Relaxed structures from a DFT study of Sb substituting for Si at the coincidence interface of B20 CoSi(001) with O-terminated α-quartz SiO2(0001)

They can include metastable forms and reference structures, such as a clean host or a free molecule. Learned potentials proposed many of the starting structures, and made any amorphous part.

A periodic cell (Co81O84SbSi115), relaxed in r2SCAN with the first 53 atoms held:
281
Lattice="8.7644 0 0 -4.3822 17.5288 0 0.4487 0.4788 22.386" pbc="T T T"
Si 4.961 2.106 0.055
Si 5.24 7.024 0.192
Co 1.742 8.999 0.379
Si 0.798 11.449 0.407
Si 0.875 2.585 0.453
Si -3.545 15.672 0.505
Si 0.904 15.664 0.513
Co 1.72 0.313 0.612
Co 6.08 4.742 0.554
Co 1.71 4.808 0.555
Si 0.775 6.864 0.585
Co 6.117 9.206 0.722
Co 1.696 13.531 0.729
Co 6.09 0.322 0.773
Co -2.66 13.545 0.801
Si -0.496 4.602 1.247
Si 8.269 0.207 1.279
Si -0.508 8.976 1.32
Si 3.877 13.313 1.329
Si 3.868 0.141 1.441
Co 3.057 2.437 1.383
Si 3.843 4.599 1.356
Co -1.408 6.84 1.446
Co 3.075 6.915 1.446
Si 3.875 9.056 1.356
Co -1.292 11.284 1.366
Si -0.504 13.457 1.439
Co 7.423 2.461 1.516
Co 2.893 11.208 1.535
Co -1.381 15.606 1.588
Co 3.031 15.618 1.562
Si 5.923 9.866 20.24
Si 1.779 1.91 20.289
Si 1.935 6.838 20.293
Si 1.665 12.05 20.29
Si -2.712 14.77 20.303
Si 1.408 17.558 20.334
Si 5.902 5.007 20.362
O 5.599 11.293 20.96
O 2.257 5.487 21.055
O 2.32 0.68 21.152
O 5.605 1.396 21.216
O 0.958 2.953 21.24
O -2.026 13.551 21.185
O 5.63 6.295 21.336
O 5.339 15.816 21.296
O 1.158 16.252 21.252
O 1.503 8 21.426
O 6.083 8.739 21.401
O 1.635 10.843 21.438
O 1.351 13.187 21.415
O 6.093 3.86 21.544
Si -2.283 12.115 22.076
Co 0.837 1.566 2.688
Co 5.19 1.589 2.738
Si 1.707 3.797 2.689
Si 6.035 3.792 2.652
Co 0.838 5.943 2.707
Co 5.184 5.954 2.682
Si 1.687 8.201 2.689
Si 6.038 8.174 2.726
Co 0.753 10.288 2.694
Co 5.195 10.341 2.789
Si -2.737 12.515 2.777
Si 1.656 12.567 2.793
Co 0.799 14.727 2.845
Co 5.15 14.712 2.785
Si -2.723 16.945 2.788
Si 1.685 16.942 2.816
Si -1.331 5.949 3.521
Si 3.065 5.975 3.537
Si -1.358 10.358 3.542
Si 3.05 1.587 3.563
Si 7.443 1.589 3.572
Co -0.405 3.723 3.596
Co 3.935 3.713 3.602
Co -0.445 8.098 3.614
Co 3.938 8.118 3.632
Si 3.041 10.355 3.583
Si 3.037 14.735 3.636
Co -0.466 12.486 3.677
Co 3.909 12.482 3.684
Si -1.356 14.739 3.651
Co -0.455 16.876 3.708
Co 3.941 16.887 3.679
Co 1.737 0.276 4.948
Si 5.263 2.4 4.941
Co 1.758 4.634 4.869
Co 6.132 4.626 4.854
Si 0.881 6.778 4.918
Si 5.255 6.764 4.911
Co 1.729 9.031 4.88
Co 6.099 9.025 4.893
Co -2.667 13.412 4.946
Co 6.136 0.264 4.952
Si 0.875 2.399 4.956
Si 0.848 11.164 4.96
Si 5.238 11.172 4.988
Co 1.72 13.404 4.971
Si -3.539 15.566 5.021
Si 0.856 15.569 5.039
Si -0.496 4.595 5.72
Si 3.892 4.581 5.73
Si -0.534 8.979 5.734
Si 8.249 0.211 5.837
Co 3.02 2.433 5.835
Co 7.404 2.452 5.81
Co -1.376 6.819 5.756
Co 3.017 6.827 5.788
Si 3.866 8.975 5.762
Co 2.962 11.221 5.846
Si -0.529 13.376 5.819
Si 3.854 13.353 5.818
Si 3.855 0.218 5.854
Co -1.388 11.226 5.851
Co -1.407 15.646 5.891
Co 2.99 15.626 5.881
Co 5.211 5.907 7.05
Co 0.774 1.539 7.114
Co 5.217 1.527 7.069
Si 1.702 3.745 7.116
Co 0.84 5.906 7.052
Si 1.695 8.123 7.127
Si 6.059 8.143 7.085
Co 0.806 10.235 7.056
Co 5.16 10.284 7.111
Co 0.795 14.688 7.137
Co 5.132 14.691 7.148
Si 6.103 3.731 7.164
Si -2.739 12.536 7.194
Si 1.632 12.479 7.332
Si -2.725 16.931 7.272
Si 1.673 16.956 7.301
Co -0.405 3.785 7.939
Co 3.958 3.754 7.912
Si -1.287 5.992 7.906
Si 3.058 5.95 7.915
Co -0.448 8.087 7.926
Si 2.986 10.275 7.916
Si 2.925 14.648 7.924
Si -1.409 14.694 7.917
Si 7.417 1.538 8.016
Co 3.904 8.068 8.027
Si -1.25 10.414 8.027
Co 3.879 12.476 8.02
Co -0.54 12.592 8.038
Si 3.182 1.618 8.071
Co -0.444 16.869 8.2
Co 3.89 16.883 8.158
Co 1.723 4.667 9.247
Co 6.19 4.729 9.188
Co 6.137 9.034 9.161
Co 1.719 0.454 9.256
Si 5.319 6.801 9.313
Co -2.775 13.286 9.344
Si 0.839 6.8 9.409
Co 1.765 8.896 9.381
Co 0.652 11.061 9.444
Si 5.221 11.085 9.447
Co 1.638 15.935 9.382
Si 0.803 2.489 9.519
Co 5.539 0.858 9.578
Co 1.824 13.279 9.588
Co 7.22 2.718 9.86
Si 4.062 4.699 9.911
Co -0.444 14.623 9.879
Co 3.784 14.899 9.869
Si -0.507 9.107 9.983
Co 2.898 11.05 9.958
Co 3.106 2.574 10.115
Co -1.306 6.989 10.127
Si 4.013 9.016 10.135
Si -0.476 4.743 10.171
Co 3.001 6.689 10.208
Sb -2.749 15.695 10.225
Si 3.11 17.43 10.243
Si -0.86 12.477 10.394
Si 3.601 0.292 10.488
Si 4.018 12.844 10.601
Si 1.723 14.722 11.268
Si 5.733 2.15 11.383
Si 1.935 5.111 11.402
Si 1.597 9.99 11.415
O 4.052 8.066 11.571
O 3.788 17.665 11.742
O 0.248 4.962 11.887
O 4.294 2.761 11.988
O 7.154 6.794 11.987
O -1.211 12.123 11.98
O 0.215 15.024 11.953
O -1.002 17.278 12.067
O 0.155 9.93 12.244
O 4.283 12.708 12.227
O 2.54 14.656 12.691
O 6.533 1.873 12.804
O 2.568 4.534 12.784
O 2.52 9.733 12.765
Si -0.655 5.981 12.934
Si -0.408 16.101 13.022
Si 7.882 1.002 13.094
Si 3.642 8.617 13.07
Si -0.526 11.152 13.08
Si 3.676 3.488 13.321
Si 3.675 13.704 13.342
O 0.375 1.93 13.539
O 0.487 6.845 13.678
O 4.896 9.295 13.789
O 0.572 12.024 13.883
O 4.83 14.657 13.899
O 7.383 4.996 13.987
O 3.036 7.433 13.986
O -1.444 15.288 13.955
O 0.687 16.795 13.955
O 4.815 4.287 14.098
O -1.532 10.439 14.091
O 2.93 2.374 14.201
O 3.18 17.541 14.33
O 3.037 12.817 14.52
Si 1.442 2.058 14.768
Si 1.653 7.078 14.766
Si 6.047 9.669 14.846
Si 6.161 4.57 14.949
Si -2.644 14.668 14.851
Si 1.642 12.243 15.077
Si 1.815 17.085 15.067
O -2.371 13.175 15.441
O 1.498 0.642 15.512
O 1.874 5.747 15.634
O 6.562 8.307 15.554
O 6.556 3.221 15.731
O 1.221 8.301 15.723
O 1.063 3.239 15.803
O 1.975 10.835 15.772
O 2.131 15.722 15.861
O 5.672 0.733 16.045
O 5.848 5.776 15.973
O 5.506 10.7 15.965
O 1.047 13.308 16.144
O -2.963 15.598 16.116
Si 1.437 4.567 16.649
Si 5.89 12.14 16.598
Si 6.111 7.211 16.66
Si 1.48 9.587 16.654
Si -3.01 17.095 16.7
Si 6.022 2.126 16.8
Si 1.486 14.674 16.907
O 4.724 7.692 17.335
O 4.539 12.648 17.319
O 0.096 9.992 17.375
O 4.707 2.703 17.526
O 0.103 4.974 17.465
O 0.169 15.337 17.547
O 4.354 17.256 17.494
O 2.691 4.369 17.642
O -1.71 17.267 17.636
O 2.624 9.273 17.738
O -1.674 11.953 17.679
O 7.278 7.066 17.769
O 7.205 1.877 17.862
O 2.608 14.338 18.021
Si 3.82 8.454 18.431
Si -0.636 10.963 18.431
Si 3.783 3.574 18.528
Si -0.534 6.001 18.541
Si -0.672 16.366 18.478
Si 8.169 0.796 18.582
Si 3.783 13.364 18.551
O 0.705 1.542 19.133
O 0.34 17.439 19.133
O 4.733 9.518 19.234
O 0.461 11.846 19.234
O 4.742 4.63 19.327
O 0.655 6.785 19.283
O 4.9 14.188 19.349
O 3.209 7.39 19.461
O -1.437 10.011 19.464
O 3.056 12.257 19.505
O -1.505 15.435 19.492
O 3.048 2.629 19.577
O 7.3 5.185 19.59
O 2.91 17.572 19.714

A periodic cell (Co81O84SbSi115), relaxed in r2SCAN with the first 53 atoms held:
281
Lattice="8.7644 0 0 -4.3822 17.5288 0 0.4487 0.4788 22.386" pbc="T T T"
Si 4.961 2.106 0.055
Si 5.24 7.024 0.192
Co 1.742 8.999 0.379
Si 0.798 11.449 0.407
Si 0.875 2.585 0.453
Si -3.545 15.672 0.505
Si 0.904 15.664 0.513
Co 1.72 0.313 0.612
Co 6.08 4.742 0.554
Co 1.71 4.808 0.555
Si 0.775 6.864 0.585
Co 6.117 9.206 0.722
Co 1.696 13.531 0.729
Co 6.09 0.322 0.773
Co -2.66 13.545 0.801
Si -0.496 4.602 1.247
Si 8.269 0.207 1.279
Si -0.508 8.976 1.32
Si 3.877 13.313 1.329
Si 3.868 0.141 1.441
Co 3.057 2.437 1.383
Si 3.843 4.599 1.356
Co -1.408 6.84 1.446
Co 3.075 6.915 1.446
Si 3.875 9.056 1.356
Co -1.292 11.284 1.366
Si -0.504 13.457 1.439
Co 7.423 2.461 1.516
Co 2.893 11.208 1.535
Co -1.381 15.606 1.588
Co 3.031 15.618 1.562
Si 5.923 9.866 20.24
Si 1.779 1.91 20.289
Si 1.935 6.838 20.293
Si 1.665 12.05 20.29
Si -2.712 14.77 20.303
Si 1.408 17.558 20.334
Si 5.902 5.007 20.362
O 5.599 11.293 20.96
O 2.257 5.487 21.055
O 2.32 0.68 21.152
O 5.605 1.396 21.216
O 0.958 2.953 21.24
O -2.026 13.551 21.185
O 5.63 6.295 21.336
O 5.339 15.816 21.296
O 1.158 16.252 21.252
O 1.503 8 21.426
O 6.083 8.739 21.401
O 1.635 10.843 21.438
O 1.351 13.187 21.415
O 6.093 3.86 21.544
Si -2.283 12.115 22.076
Co 0.839 1.567 2.689
Co 5.193 1.592 2.738
Si 1.708 3.798 2.692
Si 6.038 3.794 2.655
Co 0.839 5.943 2.708
Co 5.184 5.955 2.682
Si 1.688 8.203 2.688
Si 6.039 8.175 2.725
Co 0.755 10.289 2.691
Co 5.196 10.343 2.787
Si -2.735 12.517 2.776
Si 1.66 12.569 2.791
Co 0.806 14.73 2.84
Co 5.152 14.714 2.783
Si -2.72 16.948 2.788
Si 1.691 16.946 2.815
Si -1.328 5.952 3.522
Si 3.066 5.978 3.539
Si -1.356 10.36 3.539
Si 3.054 1.591 3.563
Si 7.449 1.594 3.573
Co -0.402 3.725 3.603
Co 3.937 3.716 3.605
Co -0.443 8.102 3.612
Co 3.938 8.123 3.631
Si 3.043 10.359 3.583
Si -1.35 14.738 3.644
Si 3.042 14.739 3.635
Co -0.461 12.485 3.669
Co 3.912 12.486 3.684
Co -0.448 16.881 3.702
Co 3.946 16.89 3.684
Co 1.742 0.279 4.949
Si 5.27 2.408 4.944
Co 1.759 4.637 4.875
Co 6.139 4.631 4.856
Si 0.883 6.783 4.917
Si 5.256 6.772 4.906
Co 1.731 9.037 4.879
Co 6.099 9.03 4.889
Co -2.664 13.413 4.942
Co 6.146 0.272 4.951
Si 0.875 2.401 4.97
Si 0.854 11.169 4.957
Si 5.24 11.178 4.986
Co 1.733 13.404 4.966
Si -3.535 15.565 5.015
Si 0.873 15.573 5.028
Si -0.49 4.604 5.734
Si 3.892 4.587 5.732
Co -1.374 6.834 5.75
Si -0.53 8.991 5.73
Si 3.873 0.217 5.842
Si 8.253 0.224 5.848
Co 3.019 2.435 5.837
Co 7.415 2.459 5.821
Co 3.017 6.837 5.789
Si 3.867 8.982 5.762
Co -1.385 11.228 5.839
Co 2.967 11.228 5.848
Si -0.515 13.369 5.804
Si 3.864 13.361 5.821
Co -1.391 15.633 5.857
Co 3 15.633 5.886
Co 5.204 5.93 7.037
Co 0.784 1.529 7.143
Co 5.235 1.536 7.067
Si 1.704 3.753 7.131
Co 0.852 5.925 7.054
Si 1.698 8.136 7.127
Si 6.06 8.159 7.086
Co 0.811 10.247 7.059
Co 5.16 10.294 7.106
Co 0.82 14.684 7.117
Si 6.115 3.749 7.167
Si -2.732 12.546 7.195
Co 5.146 14.715 7.156
Si -2.721 16.912 7.221
Si 1.641 12.486 7.343
Si 1.704 16.96 7.308
Co 3.968 3.768 7.909
Si -1.281 6.02 7.885
Si 3.063 5.955 7.923
Co -0.445 8.109 7.925
Si 2.992 10.293 7.926
Si 2.938 14.643 7.943
Si -1.371 14.672 7.876
Si 3.201 1.601 8.033
Si 7.402 1.577 8.043
Co -0.401 3.813 7.959
Co 3.899 8.082 8.031
Si -1.25 10.425 8.017
Co 3.895 12.48 8.012
Co -0.544 12.583 8.029
Co -0.405 16.821 8.124
Co 3.892 16.914 8.196
Co 1.841 0.303 9.216
Co 6.168 4.804 9.156
Co 6.141 9.062 9.164
Co 1.744 4.682 9.284
Si 5.303 6.839 9.317
Co -2.755 13.366 9.346
Si 0.846 6.827 9.408
Co 1.77 8.919 9.38
Co 0.676 11.096 9.436
Si 5.235 11.117 9.439
Co 1.614 15.861 9.416
Co 5.645 0.733 9.595
Co 1.878 13.274 9.617
Si -2.746 15.666 9.738
Co 3.91 14.946 9.837
Sb 0.793 2.363 9.922
Co 7.038 2.836 9.856
Si 4.074 4.69 9.929
Co -0.556 14.831 9.911
Si -0.498 9.144 9.986
Co 2.924 11.066 9.976
Co 3.42 2.461 10.082
Co -1.316 7.038 10.123
Si 4.022 9.039 10.143
Si -0.523 4.848 10.16
Co 3.003 6.703 10.233
Si -0.847 12.568 10.371
Si 3.141 17.165 10.37
Si -0.685 17.421 10.416
Si 4.065 12.879 10.614
Si 1.663 14.656 11.295
Si 5.748 2.035 11.408
Si 1.919 5.167 11.435
Si 1.598 10.003 11.408
O 4.041 8.068 11.572
O 3.817 17.555 11.825
O 0.225 5.016 11.891
O -1.197 12.163 11.948
O 4.279 2.601 12.012
O 7.126 6.837 11.99
O 0.163 14.895 12.016
O -1.016 17.154 12.043
O 0.127 9.947 12.196
O 4.305 12.732 12.242
O 2.545 4.442 12.748
O 2.54 14.663 12.681
O 6.536 1.775 12.835
O 2.477 9.705 12.777
Si -0.696 6.011 12.941
Si -0.56 11.161 13.046
Si 7.886 0.924 13.15
Si 3.606 8.594 13.073
Si -0.438 16.021 13.053
Si 3.662 3.409 13.298
Si 3.661 13.709 13.354
O 0.37 1.879 13.564
O 0.439 6.862 13.708
O 4.842 9.275 13.815
O 0.531 11.998 13.893
O 4.8 4.242 14.047
O 7.346 4.997 13.969
O 3.002 7.391 13.968
O -1.591 10.428 14.021
O 4.79 14.659 13.962
O -1.464 15.254 14.024
O 0.676 16.744 13.953
O 2.921 2.334 14.23
O 3.177 17.492 14.399
O 2.998 12.8 14.502
Si 1.437 2.01 14.795
Si 1.631 7.052 14.775
Si 6.031 9.644 14.83
Si 6.126 4.547 14.923
Si -2.674 14.637 14.898
Si 1.614 12.216 15.075
Si 1.783 17.046 15.085
O -2.395 13.133 15.449
O 1.489 0.586 15.522
O 6.56 8.276 15.521
O 1.846 5.699 15.611
O 6.529 3.201 15.71
O 1.055 3.187 15.833
O 1.235 8.265 15.757
O 1.965 10.806 15.757
O 5.803 5.754 15.948
O 2.098 15.685 15.88
O 5.634 0.709 16.045
O 5.523 10.657 15.98
O 1.027 13.268 16.16
O -2.972 15.547 16.184
Si 6.102 7.186 16.635
Si 5.884 12.102 16.612
Si 1.432 4.532 16.652
Si 1.484 9.57 16.662
Si -3.014 17.058 16.728
Si 6.009 2.105 16.788
Si 1.468 14.633 16.925
O 4.729 7.686 17.328
O 4.531 12.606 17.333
O 0.099 9.977 17.382
O 4.709 2.69 17.533
O 0.108 4.945 17.48
O 4.356 17.231 17.524
O 2.699 4.36 17.633
O 0.157 15.301 17.571
O -1.704 17.255 17.645
O 7.28 7.033 17.733
O 2.634 9.278 17.744
O -1.675 11.935 17.69
O 7.208 1.856 17.834
O 2.601 14.304 18.028
Si 3.828 8.448 18.428
Si -0.631 10.951 18.437
Si 3.787 3.569 18.528
Si -0.531 5.989 18.535
Si -0.667 16.355 18.487
Si 8.17 0.793 18.585
Si 3.787 13.345 18.559
O 0.704 1.551 19.129
O 0.351 17.432 19.125
O 4.743 9.512 19.227
O 0.468 11.843 19.228
O 4.745 4.628 19.324
O 0.655 6.783 19.276
O 4.907 14.185 19.34
O 3.211 7.387 19.459
O -1.428 10.004 19.477
O 3.067 12.246 19.525
O -1.499 15.44 19.512
O 3.05 2.629 19.58
O 7.301 5.189 19.593
O 2.912 17.583 19.726

A periodic cell (Co81O84SbSi115), relaxed in r2SCAN with the first 53 atoms held:
281
Lattice="8.7644 0 0 -4.3822 17.5288 0 0.4487 0.4788 22.386" pbc="T T T"
Si 4.961 2.106 0.055
Si 5.24 7.024 0.192
Co 1.742 8.999 0.379
Si 0.798 11.449 0.407
Si 0.875 2.585 0.453
Si -3.545 15.672 0.505
Si 0.904 15.664 0.513
Co 1.72 0.313 0.612
Co 6.08 4.742 0.554
Co 1.71 4.808 0.555
Si 0.775 6.864 0.585
Co 6.117 9.206 0.722
Co 1.696 13.531 0.729
Co 6.09 0.322 0.773
Co -2.66 13.545 0.801
Si -0.496 4.602 1.247
Si 8.269 0.207 1.279
Si -0.508 8.976 1.32
Si 3.877 13.313 1.329
Si 3.868 0.141 1.441
Co 3.057 2.437 1.383
Si 3.843 4.599 1.356
Co -1.408 6.84 1.446
Co 3.075 6.915 1.446
Si 3.875 9.056 1.356
Co -1.292 11.284 1.366
Si -0.504 13.457 1.439
Co 7.423 2.461 1.516
Co 2.893 11.208 1.535
Co -1.381 15.606 1.588
Co 3.031 15.618 1.562
Si 5.923 9.866 20.24
Si 1.779 1.91 20.289
Si 1.935 6.838 20.293
Si 1.665 12.05 20.29
Si -2.712 14.77 20.303
Si 1.408 17.558 20.334
Si 5.902 5.007 20.362
O 5.599 11.293 20.96
O 2.257 5.487 21.055
O 2.32 0.68 21.152
O 5.605 1.396 21.216
O 0.958 2.953 21.24
O -2.026 13.551 21.185
O 5.63 6.295 21.336
O 5.339 15.816 21.296
O 1.158 16.252 21.252
O 1.503 8 21.426
O 6.083 8.739 21.401
O 1.635 10.843 21.438
O 1.351 13.187 21.415
O 6.093 3.86 21.544
Si -2.283 12.115 22.076
Co 0.836 1.567 2.69
Co 5.19 1.59 2.741
Si 1.705 3.797 2.696
Si 6.036 3.792 2.657
Co 0.839 5.939 2.711
Co 5.184 5.953 2.684
Si 1.687 8.196 2.69
Si 6.04 8.171 2.723
Co 0.756 10.284 2.689
Co 5.196 10.338 2.783
Si -2.736 12.512 2.771
Si 1.657 12.564 2.786
Co 0.803 14.727 2.835
Co 5.15 14.712 2.778
Si -2.723 16.947 2.785
Si 1.687 16.944 2.811
Si -1.325 5.948 3.53
Si 3.062 5.972 3.543
Si -1.355 10.353 3.535
Si 3.049 1.589 3.564
Si 7.444 1.594 3.575
Co -0.406 3.723 3.61
Co 3.935 3.713 3.61
Co -0.441 8.093 3.615
Co 3.94 8.115 3.631
Si 3.042 10.352 3.579
Si -1.355 14.731 3.638
Si 3.038 14.733 3.628
Co -0.463 12.479 3.662
Co 3.911 12.478 3.675
Co -0.454 16.877 3.696
Co 3.942 16.887 3.678
Co 1.727 0.277 4.946
Co 6.138 0.261 4.944
Co 1.749 4.628 4.888
Co 6.142 4.625 4.862
Si 0.877 6.77 4.932
Si 5.269 6.771 4.905
Co 1.733 9.028 4.878
Co 6.11 9.021 4.885
Co -2.67 13.406 4.937
Si 0.874 2.403 4.969
Si 5.263 2.396 4.95
Si 0.853 11.16 4.951
Si 5.241 11.17 4.977
Co 1.73 13.395 4.954
Si -3.542 15.558 5.006
Si 0.863 15.562 5.015
Si 3.884 4.586 5.735
Si -0.524 8.979 5.733
Si 3.861 0.202 5.832
Si 8.242 0.212 5.838
Co 3.015 2.426 5.839
Co 7.414 2.449 5.83
Si -0.494 4.585 5.769
Co -1.354 6.816 5.779
Co 3.01 6.835 5.787
Si 3.872 8.975 5.755
Co -1.387 11.219 5.83
Co 2.966 11.221 5.839
Si 3.864 13.35 5.807
Si -0.524 13.355 5.797
Co -1.406 15.613 5.848
Co 2.993 15.619 5.872
Co 5.203 5.94 7.013
Co 0.77 1.538 7.143
Co 5.254 1.494 7.076
Si 6.106 3.767 7.138
Co 0.851 5.891 7.09
Si 1.705 8.123 7.138
Si 6.077 8.155 7.081
Co 0.816 10.243 7.051
Co 5.164 10.291 7.091
Co 0.805 14.666 7.095
Co 5.137 14.713 7.148
Si 1.691 3.751 7.158
Si -2.737 12.539 7.191
Si -2.734 16.912 7.209
Si 1.629 12.469 7.333
Si 1.678 16.917 7.287
Co 3.984 3.748 7.892
Si 3.084 5.961 7.925
Co -0.42 8.124 7.934
Si 2.996 10.28 7.913
Si 2.928 14.593 7.905
Si -1.384 14.654 7.881
Si 3.219 1.553 8.007
Si -1.207 6.028 7.976
Co 3.917 8.098 8.005
Si -1.25 10.418 8.005
Co 3.884 12.474 8.001
Co -0.55 12.57 8.027
Si 7.396 1.5 8.072
Co -0.47 3.669 8.055
Co -0.471 16.775 8.082
Co 3.875 16.895 8.188
Co 6.153 4.891 9.113
Co 1.752 0.378 9.201
Co 6.133 9.076 9.15
Co 5.932 2.651 9.331
Co 1.845 4.684 9.321
Si 5.327 6.881 9.324
Co -2.76 13.372 9.343
Co 1.604 15.764 9.339
Si 1.155 2.506 9.428
Co 1.76 8.915 9.374
Co 0.667 11.083 9.432
Si 5.231 11.12 9.428
Si 0.842 6.778 9.451
Co 1.825 13.228 9.641
Co 5.32 0.464 9.676
Si -2.842 15.694 9.677
Co 3.864 14.895 9.814
Si 4.093 4.668 9.92
Co -0.607 14.916 9.941
Co 3.403 2.429 10.022
Si -0.509 9.16 9.996
Co 2.918 11.053 9.958
Si 4.02 9.039 10.143
Co 3.063 6.746 10.186
Co -1.283 7.104 10.187
Si 3.069 17.117 10.307
Si -0.83 12.601 10.369
Si -0.986 17.273 10.519
Sb 7.784 3.81 10.592
Si 4.055 12.856 10.618
Si 1.645 14.656 11.289
Si 5.585 1.785 11.366
Si 1.554 10.05 11.4
Si 2.016 5.279 11.509
O 4.011 8.094 11.589
O 3.829 17.611 11.689
O -1.188 12.199 11.944
O 7.232 6.821 11.993
O 0.155 14.95 12.015
O 4.214 2.395 12.066
O 0.102 9.966 12.216
O 4.288 12.729 12.246
O -1.257 17.085 12.161
O 0.696 5.444 12.418
O 2.952 4.547 12.609
O 6.566 1.782 12.69
O 2.476 9.801 12.749
O 2.541 14.689 12.665
Si 7.898 0.918 13.056
Si -0.6 6.165 13.088
Si 3.506 8.606 13.076
Si -0.623 11.165 13.056
Si -0.496 16.006 13.102
Si 3.75 3.359 13.305
Si 3.64 13.712 13.35
O 0.343 1.876 13.552
O 2.764 7.403 13.854
O 4.728 9.182 13.92
O -1.732 10.427 13.941
O 7.406 5.024 13.973
O 0.435 11.973 13.97
O 4.783 14.633 13.981
O 0.608 16.804 13.952
O 4.953 4.051 14.083
O 0.096 7.215 14.118
O -1.431 15.163 14.095
O 2.849 2.435 14.249
O 3.143 17.456 14.27
O 2.933 12.803 14.47
Si 1.392 2.021 14.798
Si 5.962 9.636 14.842
Si 6.218 4.55 14.946
Si 1.518 7.105 14.865
Si -2.691 14.608 14.934
Si 1.772 17.077 15.041
Si 1.573 12.215 15.092
O 1.486 0.574 15.489
O 1.762 5.646 15.51
O -2.412 13.113 15.487
O 6.549 8.316 15.566
O 6.667 3.268 15.817
O 1.961 10.81 15.769
O 2.068 15.717 15.848
O 0.989 3.146 15.886
O 5.785 5.783 15.908
O 5.702 0.778 15.993
O 1.46 8.213 16.02
O 5.477 10.662 15.991
O 1.026 13.283 16.182
O -2.998 15.547 16.197
Si 1.397 4.529 16.628
Si 6.063 7.2 16.637
Si 5.851 12.089 16.641
Si -3.027 17.069 16.717
Si 6.042 2.147 16.805
Si 1.53 9.624 16.763
Si 1.462 14.666 16.915
O 4.663 7.707 17.293
O 4.495 12.617 17.334
O 0.096 10.005 17.394
O 4.701 2.72 17.493
O 0.096 4.986 17.471
O 4.335 17.261 17.497
O 2.685 4.384 17.6
O 0.15 15.329 17.562
O -1.722 17.266 17.643
O -1.72 11.919 17.73
O 7.215 7.032 17.767
O 7.164 1.853 17.918
O 2.653 9.453 17.899
O 2.603 14.353 18.018
Si 3.813 8.474 18.434
Si 3.773 3.586 18.5
Si -0.549 6.006 18.542
Si -0.642 10.959 18.46
Si -0.679 16.371 18.486
Si 8.16 0.784 18.604
Si 3.771 13.375 18.557
O 0.698 1.531 19.145
O 0.344 17.444 19.128
O 4.782 9.493 19.215
O 0.46 11.862 19.235
O 4.741 4.627 19.322
O 0.638 6.793 19.292
O 4.907 14.196 19.334
O 3.197 7.392 19.444
O 3.031 2.638 19.547
O -1.409 10.005 19.512
O 3.058 12.276 19.525
O -1.501 15.446 19.511
O 7.305 5.179 19.602
O 2.918 17.547 19.74
